Relaxed surfaces of AlGeO3 (P-31m)

Miller indices refer to the conventional cell with roughly a = 4.8 Å, c = 5.8 Å. A slab's termination, or an adsorbate's site, needn't be the most stable one. Unless it was free, the lattice is the bulk crystal's, which may come from another functional.

A (30-32) slab (18 Al, 18 Ge and 54 O atoms), relaxed in PBEsol:
90
Lattice="4.8384 0 0 0 19.268 0 0 0 25.0345" pbc="T T F"
Ge 4.739 1.158 6.456
O 1.108 4.874 6.869
O 0.927 18.82 6.987
O 0.533 12.557 7.453
Al 2.48 5.668 7.639
Ge 0.263 3.565 7.812
O 3.822 6.847 7.833
Al 2.396 18.905 7.867
O 3.811 0.601 8.004
O 2.694 14.672 8.101
O 3.286 17.367 8.131
Ge 2.002 13.055 8.214
O 3.354 4.218 8.261
O 3.058 11.594 8.401
Al 4.833 18.385 8.726
Al 4.735 11.828 9.015
Ge 2.479 16.091 9.129
O 1.612 6.151 9.177
Ge 4.731 6.674 9.335
O 0.81 16.709 9.345
O 1.538 19.25 9.381
O 0.728 10.231 9.542
O 0.908 3.598 9.559
O 1.327 12.752 9.849
Al 2.457 4.512 9.963
Al 2.29 11.164 10.207
O 4.088 18.47 10.437
O 3.984 5.499 10.483
Ge 4.784 8.888 10.516
O 3.864 12.03 10.656
O 3.294 15.967 10.695
O 3.289 3.026 10.763
O 3.109 9.538 10.812
Ge 2.461 19.06 10.915
Al 0.028 3.961 11.187
Al 0.035 16.9 11.175
O 1.588 4.916 11.604
O 1.599 17.77 11.762
Ge 2.424 1.937 11.873
O 1.596 11.287 11.931
O 0.89 15.373 11.852
O 0.737 2.442 12.095
O 0.782 8.817 12.15
Ge 4.774 11.894 12.178
Al 2.461 16.277 12.457
Al 2.377 9.761 12.578
O 4.101 4.328 12.939
Ge 0.064 14.145 12.857
O 4.057 17.221 12.884
O 3.243 14.752 13.103
Ge 2.415 4.833 13.162
O 3.948 10.666 13.182
O 3.239 8.269 13.272
O 3.251 1.854 13.431
Al 4.81 2.809 13.847
Al 4.804 9.138 13.86
Ge 2.378 6.978 14.12
O 1.729 16.5 14.223
O 1.549 3.744 14.271
O 1.544 10.071 14.339
O 0.974 14.008 14.378
Ge 0.055 17.15 14.519
O 0.855 1.271 14.552
O 0.75 7.568 14.598
Al 2.549 14.874 14.828
Al 2.382 2.258 15.071
O 3.511 13.287 15.185
O 3.931 3.172 15.476
O 4.111 15.807 15.493
Ge 0.108 0.096 15.7
O 3.301 6.789 15.653
O 4.029 9.329 15.69
O 3.227 0.62 15.857
Ge 2.36 9.948 15.906
Al 0.103 14.211 16.019
Al 0.006 7.653 16.308
O 1.781 14.444 16.634
O 1.484 2.552 16.774
Ge 2.836 12.984 16.82
O 1.553 8.672 16.903
O 2.145 11.366 16.933
O 1.028 6.17 17.031
Ge 4.576 3.206 17.223
Al 2.442 7.134 17.167
O 1.017 19.192 17.201
Al 2.358 1.103 17.396
O 4.306 13.482 17.582
O 3.911 7.218 18.048
O 3.73 1.896 18.166
Ge 0.099 5.612 18.579

A (0001) slab (6 Al, 6 Ge and 18 O atoms), relaxed in PBEsol:
30
Lattice="4.8384 0 0 -2.4192 4.1902 0 0 0 28.8493" pbc="T T F"
Ge 0 0 6.919
O 3.167 0 7.616
O 0.836 1.448 7.616
O -1.583 2.743 7.616
Al 2.419 1.397 8.646
Al 0 2.793 8.646
O 1.68 0 9.697
O -0.84 1.455 9.697
O 1.579 2.736 9.697
Ge 0 0 10.319
Ge 0 0 12.743
O 3.164 0 13.38
O 0.837 1.45 13.38
O -1.582 2.74 13.38
Al 2.419 1.397 14.425
Al 0 2.793 14.425
O 1.674 0 15.469
O -0.837 1.45 15.469
O 1.582 2.74 15.469
Ge 0 0 16.106
Ge 0 0 18.53
O 3.159 0 19.153
O 0.84 1.455 19.153
O -1.579 2.736 19.153
Al 2.419 1.397 20.204
Al 0 2.793 20.204
O 1.671 0 21.234
O -0.836 1.448 21.234
O 1.583 2.743 21.234
Ge 0 0 21.931

A (4-2-21) slab (18 Al, 18 Ge and 54 O atoms), relaxed in PBEsol:
90
Lattice="8.3804 0 0 4.1902 11.817 0 0 0 24.7296" pbc="T T F"
O 1.443 0.109 6.963
O 6.938 0.109 6.963
O 8.38 10.474 7.036
O 8.38 4.179 7.374
Al 6.79 10.776 7.592
Al 9.971 10.776 7.592
Ge 8.38 0.473 7.877
Ge 4.19 8.232 8.227
O 6.787 6.2 8.257
O 9.974 6.2 8.257
O 5.727 9.401 8.27
O 11.034 9.401 8.27
O 4.19 6.234 8.519
Ge 8.38 2.902 8.577
Ge 8.38 5.588 8.551
Al 2.782 5.103 8.979
Al 5.598 5.103 8.979
O 4.19 3.829 9.21
O 6.962 11.418 9.328
O 9.799 11.418 9.328
O 1.565 3.56 9.4
O 6.815 3.56 9.4
O 4.19 11.326 9.426
Ge 8.38 8.311 9.797
Al 5.632 10.228 9.982
Al 11.128 10.228 9.982
Ge 4.19 0.151 10.277
O 4.19 8.953 10.398
O 8.38 5.318 10.46
Ge 4.19 2.668 10.662
O 6.95 9.095 10.688
O 9.811 9.095 10.688
O 2.718 5.506 10.763
O 5.662 5.506 10.763
Al 6.996 4.22 11.162
Al 9.764 4.22 11.162
O 8.38 2.98 11.551
O 2.801 3.052 11.741
O 5.579 3.052 11.741
Ge 4.19 5.848 11.704
O 5.602 10.963 11.71
O 11.159 10.963 11.71
O 8.38 11.062 11.816
Ge 4.19 8.175 12.088
Al 7 9.836 12.365
Al 9.76 9.836 12.365
Ge 4.19 11.497 12.642
O 8.38 8.609 12.914
Ge 8.38 2.007 13.025
O 6.992 4.803 12.989
O 9.769 4.803 12.989
O 5.602 8.709 13.02
O 11.159 8.709 13.02
O 4.19 4.875 13.179
Al 2.806 3.634 13.567
Al 5.574 3.634 13.567
O 1.472 2.349 13.967
O 6.908 2.349 13.967
O 6.95 10.577 14.042
O 9.811 10.577 14.042
Ge 8.38 5.187 14.067
O 4.19 2.537 14.27
O 4.19 10.718 14.332
Ge 8.38 7.704 14.453
Al 5.632 9.444 14.748
Al 11.128 9.444 14.748
Ge 8.38 11.361 14.932
O 2.625 4.295 15.33
O 5.756 4.295 15.33
O 4.19 8.345 15.304
O 6.962 8.254 15.401
O 9.799 8.254 15.401
O 8.38 4.026 15.52
Al 1.408 2.752 15.75
Al 6.973 2.752 15.75
O 8.38 1.621 16.21
Ge 4.19 2.267 16.179
Ge 4.19 4.953 16.152
O 2.596 1.655 16.473
O 5.784 1.655 16.473
O 5.727 10.271 16.46
O 11.034 10.271 16.46
Ge 4.19 11.44 16.503
Ge 4.19 7.381 16.853
Al 6.79 8.895 17.137
Al 9.971 8.895 17.137
O 4.19 3.676 17.356
O 8.38 9.198 17.694
O 2.747 7.746 17.766
O 5.633 7.746 17.766

A (4-1-31) slab (18 Al, 18 Ge and 54 O atoms), relaxed in PBEsol:
90
Lattice="7.5404 0 0 -3.326 13.6477 0 0 0 24.9891" pbc="T T F"
O -1.824 12.25 6.9
O 2.376 13.085 7.18
Al 4.051 12.571 7.39
O -0.024 10.026 7.707
O 6.151 2.37 8.071
Ge -0.696 11.59 8.107
O 2.764 3.121 8.297
O 3.734 11.006 8.271
Al 4.448 2.605 8.525
O 1.715 7.981 8.586
Ge 1.336 12.974 8.628
Ge 3.73 9.205 8.69
Al 0.008 8.618 8.775
O -3.121 13.591 8.872
O -2.032 8.832 9.014
O 4.149 0.98 9.233
Ge -0.361 1.633 9.319
O 3.379 5.944 9.326
O -0.269 6.856 9.492
Al 1.67 6.439 9.551
Ge 1.691 3.038 9.713
O -1.589 11.415 9.718
Al 4.173 11.957 9.876
O 4.773 3.464 10.101
O 2.352 12.406 10.057
O 1.199 4.715 10.251
O 0.137 9.369 10.461
Ge 4.217 5.107 10.601
Al -1.694 9.76 10.616
O 3.896 10.148 10.661
O 6.234 1.315 10.847
Ge -1.387 6.556 10.912
Al 4.412 1.809 11.013
O 2.612 2.351 11.126
O 1.782 7.041 11.287
O 4.429 12.741 11.526
O -1.972 8.141 11.563
Al 2.625 13.296 11.693
O 4.132 0.118 11.782
Ge 1.083 8.6 11.774
O 3.192 4.825 12.07
Al 1.389 5.357 12.119
Ge 2.911 10.024 12.202
O -0.385 5.913 12.264
O -1.494 10.502 12.312
O 4.599 2.589 12.726
O 2.382 11.648 12.677
Ge -2.023 12.125 12.787
Al 2.825 3.145 12.87
O 1.022 3.677 12.919
O 0.082 8.384 13.208
Ge -0.194 13.55 13.215
Al -1.737 8.853 13.296
O 6.186 0.361 13.426
O 4 9.409 13.463
O 2.432 1.46 13.702
O 1.603 6.151 13.863
Al -0.198 6.693 13.977
Ge 5.602 1.946 14.077
O 5.52 7.187 14.142
O 4.533 12.002 14.328
Ge -0.002 3.394 14.389
Al 2.583 12.39 14.374
O 0.752 12.78 14.528
O 3.015 3.786 14.738
O -0.559 5.038 14.888
O -1.464 9.743 14.932
Al 4.256 10.192 15.113
Ge 2.523 5.463 15.276
O 2.477 10.734 15.271
Al 2.544 2.063 15.438
O 4.483 1.645 15.497
O 0.835 2.558 15.663
Ge 4.576 6.869 15.67
O 0.065 7.522 15.756
O 2.92 13.317 15.975
O 4.009 8.558 16.117
Al 0.88 13.532 16.215
Ge -2.841 12.944 16.3
O 2.499 0.521 16.403
Ge -0.448 9.175 16.361
Al -0.233 5.897 16.465
O 1.45 5.38 16.692
O 4.695 11.143 16.718
O 5.604 6.131 16.918
Ge 1.584 10.559 16.882
O 0.912 12.123 17.282
Al 4.378 9.578 17.599
O -1.488 9.064 17.809
O 2.712 9.899 18.089

A (3-1-21) slab (14 Al, 14 Ge and 42 O atoms), relaxed in PBEsol:
70
Lattice="7.5404 0 0 -0.2213 10.1799 0 0 0 24.6476" pbc="T T F"
O 1.324 8.531 6.901
O 5.554 9.391 7.263
Al 7.201 8.788 7.421
O 3.147 6.283 7.511
O 4.839 4.126 8.117
O 6.85 7.141 8.116
Ge 2.451 7.788 8.063
Ge 6.848 5.302 8.313
Al 3.136 4.742 8.376
O 6.465 1.999 8.549
O 1.093 4.913 8.61
Ge 4.481 9.2 8.678
Al 4.765 2.468 8.872
O 2.847 2.897 8.86
O 0.076 9.59 9.027
O 4.292 0.675 9.379
O 1.534 7.38 9.623
Ge 7.31 1.007 9.697
Al 7.284 7.887 9.824
O 5.476 8.401 10.028
Ge 1.713 2.413 10.224
O 3.243 5.259 10.15
Al 1.414 5.634 10.316
O 6.993 6.017 10.396
O 4.88 2.866 10.677
O 1.131 3.915 11.061
O 6.304 0.606 11.151
Al 4.479 1.118 11.28
Ge 4.167 4.336 11.377
O 2.694 1.624 11.512
O -0.001 8.483 11.554
Al 5.746 9.039 11.778
Ge 6.003 5.723 11.914
O 3.929 9.522 11.867
O 1.615 6.169 12.093
O 5.482 7.292 12.554
Ge 1.094 7.738 12.734
O 3.168 3.938 12.781
Al 1.352 4.422 12.869
O 4.625 1.657 13.135
O 7.098 4.977 13.094
Ge 2.931 9.124 13.271
Al 2.84 2.163 13.368
O 1.016 2.675 13.497
O 5.967 9.545 13.587
O 2.439 0.414 13.971
O 0.105 7.443 14.252
Al 5.684 7.827 14.332
Ge 5.606 0.867 14.423
O 3.854 8.202 14.498
O 1.622 5.059 14.62
Al 7.354 5.574 14.824
Ge 0.009 2.274 14.951
O 5.564 6.081 15.025
O 3.028 2.606 15.268
O 7.022 3.871 15.621
O 4.472 0.384 15.788
Al 2.554 0.813 15.776
Ge 2.616 4.261 15.97
O 6.004 8.548 16.038
O 0.854 1.281 16.098
Ge 0.25 8.158 16.335
Al 3.962 8.719 16.271
O 0.248 6.319 16.532
O 2.259 9.334 16.531
Ge 4.647 5.673 16.584
O 3.951 7.178 17.137
Al 7.438 4.673 17.227
O 1.544 4.07 17.385
O 5.774 4.929 17.746

A (4-2-21) slab (18 Al, 18 Ge and 54 O atoms), relaxed in PBEsol:
90
Lattice="8.3804 0 0 4.1902 11.817 0 0 0 24.6031" pbc="T T F"
O 4.19 0.658 6.641
O 1.482 1.074 6.901
O 6.898 1.074 6.901
Al 2.84 0.043 7.53
Al 5.54 0.043 7.53
Ge 8.38 1.203 7.719
O 8.38 10.578 8.131
O 6.926 6.962 8.155
O 9.835 6.962 8.155
Ge 4.19 9.36 8.2
O 5.653 10.516 8.195
O 11.108 10.516 8.195
O 4.19 7.104 8.342
Ge 8.38 3.729 8.81
Al 2.785 6.072 8.874
Al 5.596 6.072 8.874
Ge 8.38 7.293 9.056
O 4.19 4.768 9.158
O 2.741 0.731 9.311
O 5.639 0.731 9.311
O 6.891 4.597 9.337
O 9.87 4.597 9.337
O 8.38 0.606 9.425
Ge 8.38 9.612 9.608
Al 5.646 11.315 9.906
Al 11.115 11.315 9.906
Ge 4.19 1.18 10.253
O 4.19 10.01 10.343
Ge 4.19 3.642 10.604
O 6.937 10.137 10.578
O 9.823 10.137 10.578
O 8.38 6.378 10.658
O 2.721 6.512 10.669
O 5.66 6.512 10.669
Al 6.987 5.252 11.137
Al 9.774 5.252 11.137
O 8.38 3.955 11.485
O 2.781 4.068 11.646
O 5.599 4.068 11.646
Ge 4.19 6.858 11.621
O 1.421 0.152 11.673
O 6.96 0.152 11.673
O 4.19 0.228 11.775
Ge 4.19 9.189 11.991
Al 7 10.826 12.302
Al 9.761 10.826 12.302
Ge 8.38 0.647 12.612
O 8.38 9.608 12.828
O 5.611 9.684 12.93
O 11.15 9.684 12.93
Ge 8.38 2.978 12.982
O 6.971 5.768 12.957
O 9.79 5.768 12.957
O 4.19 5.881 13.118
Al 2.797 4.584 13.466
Al 5.584 4.584 13.466
O 1.47 3.324 13.934
O 6.911 3.324 13.934
O 4.19 3.458 13.945
Ge 8.38 6.194 13.999
O 6.937 11.516 14.025
O 9.823 11.516 14.025
O 4.19 11.643 14.26
Ge 8.38 8.656 14.35
Al 5.646 10.338 14.697
Al 11.115 10.338 14.697
Ge 4.19 0.223 14.995
O 4.19 9.23 15.178
O 2.7 5.239 15.266
O 5.68 5.239 15.266
O 6.931 9.105 15.292
O 9.829 9.105 15.292
O 8.38 5.068 15.445
Ge 4.19 2.542 15.547
Al 1.405 3.764 15.729
Al 6.975 3.764 15.729
Ge 4.19 6.107 15.793
O 8.38 2.732 16.261
Ge 8.38 0.476 16.403
O 2.736 2.874 16.448
O 5.645 2.874 16.448
O 5.653 11.137 16.408
O 11.108 11.137 16.408
O 8.38 11.075 16.472
Ge 4.19 8.633 16.884
Al 7.031 9.793 17.073
Al 9.73 9.793 17.073
O 5.673 8.761 17.702
O 11.088 8.761 17.702
O 8.38 9.178 17.962

A (3-1-22) slab (16 Al, 16 Ge and 48 O atoms), relaxed in PBEsol:
80
Lattice="7.5404 0 0 -1.3311 11.1945 0 0 0 25.2587" pbc="T T F"
Ge 4.249 2.188 6.855
O 0.569 9.798 6.931
O 1.104 1.933 7.265
Al 1.734 0.313 7.436
O 3.021 3.997 7.544
O 3.435 0.704 7.78
O 4.641 6.489 7.933
O 5.14 2.952 8.278
Al 4.594 4.775 8.292
Ge 0.71 8.928 8.432
Ge 1.82 3.06 8.462
O 6.532 5.114 8.618
Al 6.103 6.95 8.741
O 6.273 8.922 8.718
O 0.494 7.246 8.954
O 1.264 0.046 9.217
O 1.948 9.678 9.523
Al 3.162 0.413 9.631
Ge 0.006 4.151 9.693
O 2.848 2.25 9.753
O 4.96 0.758 9.999
Al 4.684 2.674 10.057
O 4.277 4.554 10.12
Ge -1.11 10.052 10.107
O 6.484 2.978 10.562
O 5.93 6.905 10.581
O 0.555 5.31 10.98
Al 0.249 7.148 10.952
O -0.027 9.043 11.13
Ge 4.574 11.074 11.204
Ge 4.922 5.642 11.373
O 2.036 7.592 11.372
Al 1.782 9.457 11.441
O 2.811 0.127 11.471
O 3.584 9.772 11.904
O 4.405 2.498 11.952
O 6.544 0.975 12.44
Al 6.202 2.846 12.416
O 5.943 4.716 12.498
Ge 3.064 6.66 12.521
Ge 3.366 1.275 12.738
O 0.488 3.219 12.761
Al 0.229 5.089 12.843
O -0.113 6.96 12.819
O 2.026 5.437 13.307
O 1.516 9.358 13.355
O 3.62 7.808 13.788
Al 3.318 9.672 13.818
O 4.395 0.343 13.887
Ge 1.509 2.293 13.885
Ge 0.526 8.055 14.054
O 5.127 10.086 14.128
Al 6.182 0.787 14.306
O 5.876 2.625 14.279
O 0.501 1.03 14.678
O -0.054 4.957 14.696
O 2.154 3.38 15.139
Al 1.747 5.261 15.201
Ge 6.21 9.077 15.152
O 1.47 7.177 15.26
O 3.582 5.684 15.505
Ge 6.424 3.784 15.566
Al 3.268 7.522 15.627
O 3.152 9.451 15.735
O 5.167 7.889 16.042
O 5.937 0.689 16.305
Al 0.328 0.985 16.517
O -1.173 10.207 16.541
O -0.101 2.821 16.641
Ge 4.611 4.875 16.797
Ge 4.39 10.202 16.826
Al 1.836 3.16 16.966
O 1.29 4.983 16.98
O 1.79 1.446 17.326
O 2.996 7.231 17.479
O 3.41 3.938 17.715
Al 4.697 7.622 17.822
O 5.327 6.001 17.994
O 4.531 9.332 18.328
Ge 2.182 5.746 18.404

A (2-1-11) slab (10 Al, 10 Ge and 30 O atoms), relaxed in PBEsol:
50
Lattice="7.5404 0 0 2.8834 6.9673 0 0 0 24.1449" pbc="T T F"
O 0.245 0.164 7.21
O 6.348 2.487 7.256
O 4.725 4.914 7.256
Al 6.188 0.781 7.718
Al 3.088 5.42 7.718
Ge 2.482 1.659 7.762
O 8.728 5.834 7.86
O 4.209 1.051 8.003
O 2.581 3.487 8.003
Ge 5.682 3.798 8.171
Ge 7.61 5.087 9.101
O 6.337 0.954 9.567
O 4.722 3.156 9.605
O 3.304 5.49 9.567
Al 4.521 1.305 9.855
Al 2.935 3.679 9.855
O 2.59 1.731 9.999
O 8.666 4.085 10.207
O 7.088 6.445 10.207
Ge 10.161 6.792 10.568
Ge 1.589 1.062 11.4
O 4.717 1.438 11.726
O 3.133 3.808 11.726
O 9.16 6.123 11.868
Al 8.864 4.26 12.072
Al 7.326 6.562 12.072
O 7.03 4.699 12.277
O 2.634 0.047 12.419
O 1.05 2.416 12.419
Ge 4.178 2.792 12.745
Ge 6.03 4.03 13.577
O 9.102 4.376 13.938
O 7.524 6.737 13.938
O 3.177 2.124 14.146
Al 2.832 0.176 14.29
Al 1.245 2.55 14.29
O 1.045 0.698 14.54
O 6.971 2.901 14.578
O 5.346 5.332 14.578
Ge 8.58 5.735 15.044
Ge 0.085 0.057 15.974
O 3.186 0.367 16.142
O 1.557 2.803 16.142
O 7.462 4.988 16.285
Ge 3.285 2.196 16.383
Al 7.119 3.074 16.427
Al 5.562 5.402 16.427
O 6.96 1.368 16.889
O 5.522 3.691 16.935
O 3.925 5.908 16.889

A (10-10) slab (6 Al, 6 Ge and 18 O atoms), relaxed in PBEsol:
30
Lattice="4.8384 0 0 0 5.7834 0 0 0 25.2006" pbc="T T F"
O 1.373 1.089 6.897
O 3.466 4.694 6.897
Al 0 0 7.235
Ge 2.275 1.675 8.315
Ge 2.563 4.108 8.315
O 3.985 1.055 8.418
O 0.853 4.728 8.418
Al 0 0 9.857
O 1.548 1.056 9.85
O 3.291 4.727 9.85
Al 2.419 0 11.191
O 3.991 1.047 11.158
O 0.847 4.736 11.158
O 1.671 1.042 12.6
Ge 0.001 1.684 12.6
Ge 4.837 4.099 12.6
O 3.167 4.741 12.6
Al 2.419 0 14.01
O 3.991 1.047 14.042
O 0.847 4.736 14.042
Al 0 0 15.344
O 1.548 1.056 15.35
O 3.291 4.727 15.35
O 3.985 1.055 16.783
O 0.853 4.728 16.783
Ge 2.275 1.675 16.886
Ge 2.563 4.108 16.886
Al 0 0 17.966
O 1.373 1.089 18.303
O 3.466 4.694 18.303

A (31-40) slab (18 Al, 18 Ge and 54 O atoms), relaxed in PBEsol:
90
Lattice="5.7834 0 0 0 17.4453 0 0 0 25.6303" pbc="T T F"
O 0.645 15.408 6.883
O 4.585 0.776 7.663
O 0.647 12.49 7.657
Al 5.592 16.791 7.652
Ge 1.112 14.108 7.973
O 1.111 2.66 8.139
O 0.707 9.684 8.377
Ge 3.569 14.241 8.634
O 4.507 15.752 8.697
Al 0.115 3.951 8.85
O 4.854 5.361 8.8
Al 0.112 11.211 8.893
O 0.988 17.233 8.938
Ge 4.086 1.297 9.3
Ge 1.665 1.469 9.319
O 1.492 7.058 9.323
O 4.5 13.028 9.412
Al 0.493 8.479 9.579
O 0.911 14.59 9.711
O 4.784 2.871 9.789
O 4.574 10.416 9.889
O 1.197 4.357 10.244
Al 5.744 16.14 10.2
Ge 4.287 5.927 10.382
O 0.998 11.922 10.366
O 4.721 0.187 10.59
Ge 1.889 6.001 10.638
O 4.97 7.589 10.64
Al 5.707 13.403 10.846
O 1.088 1.788 10.996
O 1.095 9.131 11.21
O 4.688 14.989 11.227
Al 0.104 3.339 11.427
Ge 4.067 10.784 11.502
Ge 1.679 10.77 11.601
O 1.049 16.584 11.618
O 4.869 4.846 11.727
O 4.699 12.399 12.032
Al 0.024 0.684 12.081
O 1.122 6.495 12.209
Al 5.768 8.036 12.331
O 4.793 2.205 12.442
O 1.022 13.812 12.355
O 4.691 9.584 12.685
Ge 1.692 15.405 12.79
Ge 4.091 15.46 12.84
O 1.092 3.835 12.945
O 0.991 11.215 13.188
Al 0.016 5.383 13.3
O 4.762 17.053 13.275
O 4.662 6.924 13.421
Al 5.759 12.736 13.549
O 1.084 1.02 13.599
O 0.914 8.573 13.903
Ge 4.104 2.649 14.03
O 4.734 14.281 14.013
Ge 1.716 2.636 14.128
Al 5.679 10.08 14.204
O 4.689 4.289 14.42
O 1.095 15.876 14.404
O 4.695 11.631 14.635
Al 0.076 0.017 14.785
O 0.813 5.83 14.99
Ge 3.894 7.419 14.992
O 1.062 13.232 15.04
Ge 1.496 7.493 15.248
O 4.786 1.497 15.265
O 4.587 9.062 15.386
Al 0.039 14.724 15.43
O 1.209 3.004 15.742
O 0.999 10.548 15.841
O 4.872 16.275 15.92
Al 5.291 4.941 16.051
O 1.283 0.391 16.218
O 4.292 6.361 16.307
Ge 4.118 11.951 16.312
Ge 1.697 12.123 16.33
Al 5.671 2.209 16.738
O 4.795 13.631 16.692
O 0.929 8.058 16.83
Al 5.669 9.468 16.781
O 1.276 15.112 16.933
Ge 2.215 16.623 16.996
O 5.076 3.735 17.253
O 4.672 10.759 17.492
Ge 4.672 16.757 17.657
O 5.136 0.929 17.974
O 1.199 12.644 17.967
Al 0.191 14.074 17.978
O 5.138 15.457 18.748

A (10-13) slab (12 Al, 12 Ge and 36 O atoms), relaxed in PBEsol:
60
Lattice="4.8384 0 0 2.4192 13.8372 0 0 0 24.0358" pbc="T T F"
Ge 4.776 12.086 6.676
O 5.542 13.773 7.32
O 0.63 1.678 7.457
O 2.938 3.055 7.565
O 3.102 12.37 7.664
Al 2.314 1.389 8.045
O 5.596 10.836 8.043
Al 4.676 0.054 8.353
Ge 4.435 2.815 8.418
O 3.231 9.499 8.363
Al 2.35 11.215 8.848
O 5.483 8.063 9.053
O 3.736 1.407 9.318
Ge 2.369 8.272 9.281
Al 4.787 9.883 9.349
O 1.392 0.402 9.388
O 6.446 12.711 9.725
O 3.211 6.788 9.769
O 3.908 11.398 10.075
Ge 4.751 12.948 10.113
O 6.466 10.043 10.285
O 5.666 5.65 10.428
Ge 4.861 4.053 10.484
Al 4.807 7.288 10.704
O 3.964 8.958 10.895
O 3.18 4.356 11.085
Al 2.409 6.056 11.382
O 1.595 7.769 11.582
O 0.848 3.067 11.752
Ge 2.427 9.39 11.789
Ge 2.411 0.279 12.247
O 3.991 6.601 12.284
O 3.244 1.899 12.454
Al 2.43 3.613 12.654
O 1.658 5.313 12.95
O 0.875 0.711 13.141
Al 4.87 2.381 13.332
O 4.011 4.019 13.607
Ge 4.816 5.616 13.551
O 5.63 13.463 13.751
Ge 2.506 10.558 13.923
O 3.35 12.108 13.961
O 1.628 2.881 14.267
O 5.65 10.795 14.311
O 3.447 9.266 14.648
O 5.941 8.262 14.718
Al 2.47 13.623 14.686
Ge 2.469 1.396 14.755
O 4.193 1.606 14.982
Al 4.907 12.291 15.188
Ge 5.242 6.854 15.618
O 1.607 0.17 15.672
Al 5.001 9.615 15.682
Al 2.524 8.279 15.991
O 6.5 12.67 15.992
O 4.155 11.136 16.372
O 1.9 6.614 16.471
O 4.209 7.991 16.579
O 1.716 9.733 16.716
Ge 2.481 11.42 17.36

A (10-13) slab (18 Al, 18 Ge and 54 O atoms), relaxed in PBEsol:
90
Lattice="4.8384 0 0 2.4192 13.8372 0 0 0 29.2898" pbc="T T F"
Ge 4.821 12.068 6.668
O 5.581 13.781 7.227
O 0.662 1.71 7.353
O 2.962 3.078 7.461
O 3.128 12.368 7.603
Al 2.343 1.401 7.949
O 5.655 10.799 8.086
Al 4.705 0.07 8.282
Ge 4.461 2.837 8.309
O 3.272 9.536 8.403
Al 2.397 11.269 8.848
O 5.466 8.104 9.115
O 3.768 1.438 9.215
O 1.427 0.422 9.273
Ge 2.346 8.336 9.259
Al 4.809 9.941 9.423
O 6.461 12.75 9.662
O 3.191 6.889 9.823
O 3.936 11.458 10.055
Ge 4.779 13.032 10.126
Ge 4.842 4.083 10.397
O 5.647 5.691 10.423
O 6.526 10.03 10.37
Al 4.807 7.324 10.761
O 3.169 4.388 11.029
O 4.042 9.017 11.033
Al 2.396 6.058 11.385
O 0.819 3.09 11.658
O 1.579 7.747 11.714
Ge 2.463 9.326 11.853
Ge 2.402 0.3 12.236
O 3.221 1.902 12.281
O 3.98 6.601 12.313
Al 2.405 3.562 12.568
O 0.744 0.621 12.877
O 1.659 5.28 12.935
Al 4.818 2.309 13.172
Ge 4.821 5.551 13.517
O 5.671 13.137 13.467
O 3.979 3.973 13.556
O 3.271 11.94 13.926
O 1.552 2.83 14.133
Ge 2.442 10.372 14.057
Al 2.409 13.606 14.359
O 5.581 10.587 14.521
O 4.096 1.499 14.769
Al 4.849 12.317 14.931
Ge 2.396 1.714 15.233
O 3.286 9.256 15.157
O 1.567 0.146 15.363
O 5.697 8.113 15.734
Ge 4.856 6.535 15.773
O 6.426 12.786 15.823
Al 4.859 9.777 16.118
O 3.179 6.806 16.355
O 4.094 11.465 16.413
Al 2.433 8.524 16.721
O 5.697 5.485 16.977
O 6.456 10.184 17.009
Ge 2.436 11.786 17.054
Ge 2.376 2.76 17.437
O 3.26 4.339 17.576
O 4.02 8.996 17.632
Al 2.443 6.028 17.905
O 0.797 3.069 18.257
O 1.67 7.698 18.261
Al 4.87 4.762 18.528
O 3.151 2.056 18.92
O 4.03 6.395 18.867
Ge 4.835 8.003 18.893
O 0.902 0.628 19.235
Ge 2.479 12.891 19.163
O 1.648 5.197 19.467
O 5.636 13.173 19.628
Al 4.868 2.145 19.867
Ge 2.492 3.75 20.031
O 3.411 11.664 20.017
O 5.909 10.648 20.075
O 4.211 3.982 20.175
Al 2.441 0.817 20.441
O 1.567 2.55 20.887
Ge 5.216 9.249 20.98
Al 4.972 12.016 21.008
O 4.022 1.287 21.204
Al 2.496 10.685 21.341
O 4.129 13.555 21.687
O 1.877 9.008 21.829
O 4.177 10.376 21.937
O 6.515 12.142 22.063
Ge 0.017 0.018 22.622
